Relaxed structures: amorphous Fe60B31Y9

A learned potential made each cell by melting and quenching, and DFT then relaxed it at 0 K.

A cell of the glass, with its volume free (31 B, 60 Fe and 9 Y atoms), relaxed in r2SCAN:
100
Lattice="10.45 0 0 0 10.45 0 0 0 10.45" pbc="T T T"
Fe 2.415 4.496 0.134
B 9.308 7.073 0.121
Fe 0.901 6.484 0.247
B 8.985 2.524 0.279
Fe 5.569 1.412 0.355
Fe 1.271 0.396 0.518
Fe 3.422 6.749 0.68
B 7.58 1.649 0.822
Fe 9.236 0.323 0.941
Fe 3.196 2.286 0.88
Fe 0.527 2.581 0.905
Fe 7.409 3.767 0.865
Y 6.616 6.658 0.987
Fe 0.021 8.68 1.035
B 0.617 4.622 1.265
Fe 4.545 9.081 1.299
Fe 6.857 10.129 1.339
B 3.135 0.363 1.448
B 9.43 3.972 1.472
B 1.649 7.657 1.698
Fe 9.723 6.123 1.95
B 1.888 3.625 2.109
Fe 8.514 8.456 2.303
Fe 9.102 2.122 2.445
Y 4.221 4.555 2.476
B 3.111 7.651 2.523
Fe 2.076 9.515 2.52
Fe 6.67 2.311 2.646
B 6.597 4.398 2.584
Fe 1.648 5.782 2.642
B 6.317 8.805 2.711
Fe 1.712 1.601 2.816
Fe 10.178 10.394 3.128
Fe 8.386 4.726 3.224
Fe 4.875 7.486 3.351
Y 4.604 0.471 3.536
Fe 0.233 3.882 3.524
Fe 0.42 8.039 3.462
Fe 7.697 0.009 3.614
B 6.296 5.671 3.619
B 9.106 7.101 4.003
Fe 7.11 7.522 4.119
B 10.446 1.847 4.192
B 10.426 6.015 4.187
B 9.14 8.91 4.357
Fe 8.512 2.725 4.61
Fe 6.206 3.733 4.605
B 6.688 1.689 4.668
Y 2.573 7.143 5.115
Y 2.668 3.412 5.232
Fe 5.294 6.025 5.315
Y 1.528 10.388 5.42
Fe 8.992 0.485 5.562
Fe 5.096 8.612 5.623
Fe 6.36 0.039 5.768
Fe 0.521 4.894 5.91
Fe 4.978 2.095 6.015
Y 8.261 5.344 6.022
Fe 10.258 7.654 6.029
Fe 8.003 8.664 6.079
Fe 10.201 2.672 6.233
B 4.364 0.037 6.286
B 6.54 7.276 6.601
Fe 7.181 2.262 6.728
B 3.943 5.334 6.75
Fe 5.684 4.358 7.095
B 10.352 0.882 7.196
B 7.578 0.119 7.282
B 1.319 1.833 7.347
Fe 4.625 7.13 7.301
B 1.132 8.601 7.344
Fe 3.304 1.268 7.52
B 1.27 3.574 7.495
Fe 3.304 9.151 7.547
B 8.768 1.39 7.647
Fe 9.405 9.636 7.804
Fe 3.527 3.706 8.053
Y 1.95 6.161 8.129
Fe 6.557 8.878 8.091
Fe 5.535 0.59 8.203
B 5.366 2.634 8.155
Fe 8.241 7.121 8.356
B 6.202 6.872 8.526
Fe 1.364 10.368 8.45
Fe 6.946 5.039 9.032
Fe 10.422 7.916 8.981
Fe 7.432 2.726 9.075
Fe 10.05 1.48 9.233
Fe 4.531 5.697 9.206
B 4.084 2.079 9.319
Fe 1.903 2.384 9.295
Y 9.78 4.566 9.275
Fe 7.688 0.43 9.404
Fe 4.591 8.174 9.474
Fe 3.6 0.123 9.849
B 10.232 9.87 9.776
B 5.849 9.792 10.007
Fe 5.146 3.711 10.145
Fe 2.148 8.608 10.075
Fe 8.312 8.788 10.106

A cell of the glass, with its volume free (31 B, 60 Fe and 9 Y atoms), relaxed in r2SCAN:
100
Lattice="10.4283 0 0 0 10.4283 0 0 0 10.4283" pbc="T T T"
Fe 2.163 7.766 0.333
Fe 5.374 7.932 0.488
Y 8.616 3.193 0.55
B 4.407 4.332 0.745
Fe 2.604 5.418 1.138
B 9.349 0.499 1.157
Fe 0.27 5.578 1.175
Y 7.894 6.492 1.193
Fe 0.653 9.559 1.223
B 4.938 5.925 1.279
B 0.016 7.56 1.542
Fe 2.779 3.071 1.575
Fe 8.718 9.007 1.61
B 0.714 3.665 1.833
B 3.724 7.12 1.813
Fe 0.692 1.543 1.879
Y 3.732 9.824 1.872
Fe 6.304 4.326 2.107
B 6.698 8.83 2.074
Fe 4.93 2.414 2.356
Fe 1.795 7.48 2.679
Fe 5.606 7.24 2.78
Y 7.229 1.02 2.972
B 10.219 8.51 3.014
Fe 1.384 5.043 3.184
B 1.387 3.001 3.284
Fe 9.804 6.501 3.389
Fe 9.799 0.094 3.477
Fe 2.873 1.638 3.582
Y 4.081 5.055 3.683
B 4.825 0.738 3.799
Fe 7.964 8.18 3.803
Fe 5.684 9.292 3.903
Fe 1.516 9.627 3.902
Y 9.262 3.55 3.995
B 6.384 3.55 4.071
Fe 7.076 5.66 4.237
Fe 3.626 7.998 4.295
B 0.415 5.318 4.844
B 5.633 7.326 4.836
Fe 0.876 1.578 4.875
Fe 4.736 2.477 4.864
Fe 1.577 6.917 5.03
Fe 3.509 10.282 5.039
Fe 2.025 3.735 5.185
Fe 10.168 8.479 5.163
B 6.739 8.751 5.493
Fe 8.208 10.39 5.564
Fe 5.818 0.389 5.747
B 10.288 10.425 5.73
Fe 7.136 2.406 5.777
Fe 9.319 6.337 5.788
B 8.272 8.212 5.94
Fe 5.844 4.296 6.146
Fe 2.905 1.7 6.425
Fe 6.86 6.71 6.417
Fe 4.96 8.66 6.441
B 3.922 3.601 6.474
Fe 9.324 1.848 6.653
B 0.843 2.771 6.728
Fe 8.238 4.45 6.7
Fe 0.745 4.918 6.741
Y 3.739 6.24 6.894
Fe 2.487 9.126 6.959
B 0.269 9.226 7.027
B 4.048 0.088 7.149
Fe 0.956 0.69 7.332
Fe 0.954 7.286 7.344
B 7.222 0.979 7.54
Fe 5.142 2.08 7.471
Fe 7.094 9.185 7.533
Fe 9.107 7.809 7.712
B 5.57 0.039 7.89
Fe 2.385 3.595 7.948
B 6.361 5.244 7.91
B 10.051 5.907 8.126
Fe 9.141 10.258 8.124
Fe 9.852 3.67 8.336
Fe 7.065 3.176 8.413
B 0.931 2.287 8.504
Fe 4.609 4.127 8.544
B 8.53 1.782 8.61
B 2.507 7.688 8.707
Fe 8.156 5.618 8.811
Fe 6.379 7.31 8.783
Fe 4.357 8.806 8.785
Fe 1.592 5.696 9.142
Fe 0.953 9.214 9.07
B 8.279 8.575 9.413
Y 3.053 1.132 9.519
Fe 10.27 1.126 9.789
B 9.991 5.197 9.78
Fe 3.91 6.382 9.787
Fe 10.078 7.428 9.887
B 3.058 4.082 9.959
Y 6.881 0.165 10.143
Fe 6.145 5.083 10.068
Fe 1.057 3.464 10.227
B 9.44 9.668 10.195
Fe 5.555 2.777 10.421

A cell of the glass, with its volume free (31 B, 60 Fe and 9 Y atoms), relaxed in r2SCAN:
100
Lattice="10.4266 0 0 0 10.4266 0 0 0 10.4266" pbc="T T T"
Fe 10.242 7.128 0.111
B 0.726 8.888 0.113
Fe 4.525 10.066 0.08
Fe 1.397 5.255 0.169
Fe 5.275 7.802 0.4
Fe 3.822 2.17 0.595
Fe 7.231 9.516 0.706
Y 8.987 1.63 0.839
B 5.308 5.689 0.923
Fe 9.34 4.847 1.151
Fe 7.041 3.973 1.282
B 3.601 8.679 1.336
Fe 5.862 1.212 1.463
Fe 9.899 9.588 1.537
Fe 3.731 4.51 1.591
B 5.215 3.125 1.898
B 0.452 6.065 1.906
Fe 1.474 7.897 1.944
Y 2.233 0.305 1.956
B 2.178 5.9 1.955
Fe 3.941 6.831 2.077
Y 1.283 3.448 2.392
Y 8.226 7.571 2.362
Fe 5.401 9.292 2.414
Fe 7.721 0.22 2.985
Fe 8.828 3.243 3.039
B 3.462 8.632 3.047
Fe 6.644 2.485 3.38
B 5.723 0.567 3.516
Fe 10.012 0.637 3.465
Fe 4.254 2.219 3.506
Y 5.884 5.225 3.545
Fe 0.325 8.9 3.994
B 2.324 9.254 4.12
Y 9.674 5.47 4.33
B 8.384 1.838 4.471
Y 2.387 6.58 4.477
Fe 4.967 7.847 4.51
B 2.314 2.505 4.57
Fe 4.164 10.186 4.572
B 7.091 7.267 4.69
Fe 6.804 9.29 4.719
Fe 0.011 2.499 4.822
B 1.489 4.036 4.949
Fe 3.606 3.984 4.901
B 8.516 0.087 5
Fe 1.928 0.648 5.132
B 5.621 3.171 5.202
Fe 6.5 1.173 5.468
B 7.395 5.862 5.532
Fe 7.666 3.709 5.575
Fe 8.908 7.862 5.739
B 0.517 8.09 5.907
Fe 10.359 10.1 6.018
Fe 4.205 1.956 6.154
Fe 2.443 8.883 6.221
B 1.931 4.948 6.352
B 4.265 7.604 6.445
Fe 8.79 1.722 6.542
Fe 2.052 2.874 6.625
Fe 6.51 7.482 6.649
B 3.46 0.168 6.665
B 0.382 1.655 6.683
Fe 10.359 3.95 6.687
Fe 5.203 9.529 6.658
Fe 0.409 6.407 6.939
Fe 8.08 9.762 6.942
Y 4.988 5.07 7.026
Fe 8.449 5.675 7.156
B 8.528 3.605 7.576
Fe 2.611 6.864 7.619
Fe 6.546 2.764 7.675
Fe 1.837 0.748 7.761
B 8.12 7.886 7.844
B 9.936 0.373 7.931
Fe 0.636 8.687 8.132
Fe 5.011 0.926 8.357
Fe 1.933 4.66 8.405
Fe 4.738 7.608 8.446
Fe 3.565 2.801 8.468
B 9.535 7.07 8.536
Fe 3.283 9.465 8.539
Fe 10.192 2.446 8.577
Fe 7.926 0.95 8.685
Fe 6.499 9.219 8.769
Fe 9.885 5.01 8.91
B 0.936 6.565 8.944
Fe 9.059 9.055 9.498
B 2.948 0.872 9.636
Fe 8.088 3.593 9.558
Fe 0.679 0.286 9.726
Y 7.252 6.303 9.69
Fe 3.939 5.791 9.762
B 6.612 2.193 9.863
B 6.367 0.517 10.011
Fe 1.659 2.492 10.032
Fe 5.335 3.775 10.031
Fe 2.506 7.763 10.091
B 3.062 3.968 10.16
B 10.403 3.652 10.343

A cell of the glass, with its volume free (31 B, 60 Fe and 9 Y atoms), relaxed in r2SCAN:
100
Lattice="10.4274 0 0 0 10.4274 0 0 0 10.4274" pbc="T T T"
Y 8.969 3.287 0.157
Fe 2.732 7.853 0.217
Fe 8.902 8.967 0.24
B 9.501 0.644 0.354
Fe 0.56 5.521 0.372
Fe 4.175 2.878 0.548
Fe 2.982 5.274 0.639
Y 5.656 5.962 0.556
Fe 0.871 10.045 0.699
B 3.142 10.077 0.8
Fe 8.642 6.236 1.238
Fe 4.793 8.79 1.266
B 6.393 10.223 1.287
Fe 0.288 7.834 1.355
B 2.549 3.54 1.602
Fe 2.364 1.474 1.831
Fe 6.449 1.892 1.808
B 0.881 3.282 1.784
B 1.817 6.615 1.761
Fe 7.205 8.264 1.844
Fe 8.305 0.252 2.001
B 9.149 8.79 2.164
Fe 4.511 0.531 2.303
Fe 10.239 1.578 2.295
Fe 7.23 4.35 2.258
B 0.194 6.085 2.462
Fe 2.398 9.268 2.554
B 8.387 2.392 2.72
Fe 9.669 4.228 2.691
Fe 3.615 6.86 2.664
B 7.164 6.384 2.801
Fe 1.757 4.894 2.873
B 5.524 7.617 2.985
B 4.256 8.896 3.245
B 1.313 0.541 3.301
Y 4.224 3.379 3.494
Fe 9.209 7.176 3.484
B 8.236 9.217 3.598
Fe 10.422 9.443 3.575
Fe 6.131 9.687 3.557
Fe 1.48 7.259 3.796
B 5.818 1.28 3.881
Fe 1.239 2.69 3.949
Fe 6.933 2.983 4.031
Fe 5.525 5.704 3.988
B 3.09 5.716 4.313
Fe 8.022 0.784 4.399
Fe 7.87 5.202 4.506
Fe 7.093 7.642 4.494
Fe 9.375 2.948 4.753
Fe 10.399 5.302 4.769
B 1.983 4.465 4.902
Y 3.437 0.495 4.985
Fe 0.308 0.834 5.239
B 0.057 7.401 5.375
Fe 1.376 9.01 5.526
B 2.542 2.936 5.593
B 8.881 6.747 5.574
Y 4.282 7.677 5.572
Fe 9.012 8.976 5.578
Fe 5.956 1.82 5.874
B 7.598 3.217 5.898
Fe 5.911 4.406 6.017
Fe 1.816 6.422 6.123
Fe 3.602 4.825 6.165
Fe 7.196 6.759 6.74
Fe 8.481 4.763 6.819
Fe 3.975 2.618 6.94
Y 6.532 9.614 6.895
Fe 1.759 1.093 7.289
Y 8.854 1.45 7.307
B 1.1 7.902 7.317
Fe 0.059 9.7 7.348
Y 0.804 3.89 7.364
Fe 9.885 6.653 7.457
B 3.405 6.177 7.649
Fe 5.41 5.769 7.939
Fe 2.644 9.16 7.869
Fe 4.353 0.464 8.006
Fe 8.557 8.485 8.364
Y 6.325 3.053 8.631
Fe 1.631 6.293 8.72
B 6.646 7.333 8.714
Fe 4.578 7.9 8.653
Fe 3.619 4.305 8.832
B 3.927 2.264 9.005
Fe 8.042 5.756 8.977
B 1.175 10.175 8.98
Fe 0.563 8.243 9.312
B 9.801 10.1 9.298
Fe 0.349 1.527 9.411
B 3.587 6.297 9.374
Fe 2.654 0.888 9.738
B 3.983 9.526 9.722
Fe 7.586 0.573 9.927
B 9.499 7.01 9.864
Fe 6.296 9.029 9.886
Fe 1.694 3.295 10.136
B 7.675 7.462 10.146
Fe 5.145 0.786 10.3
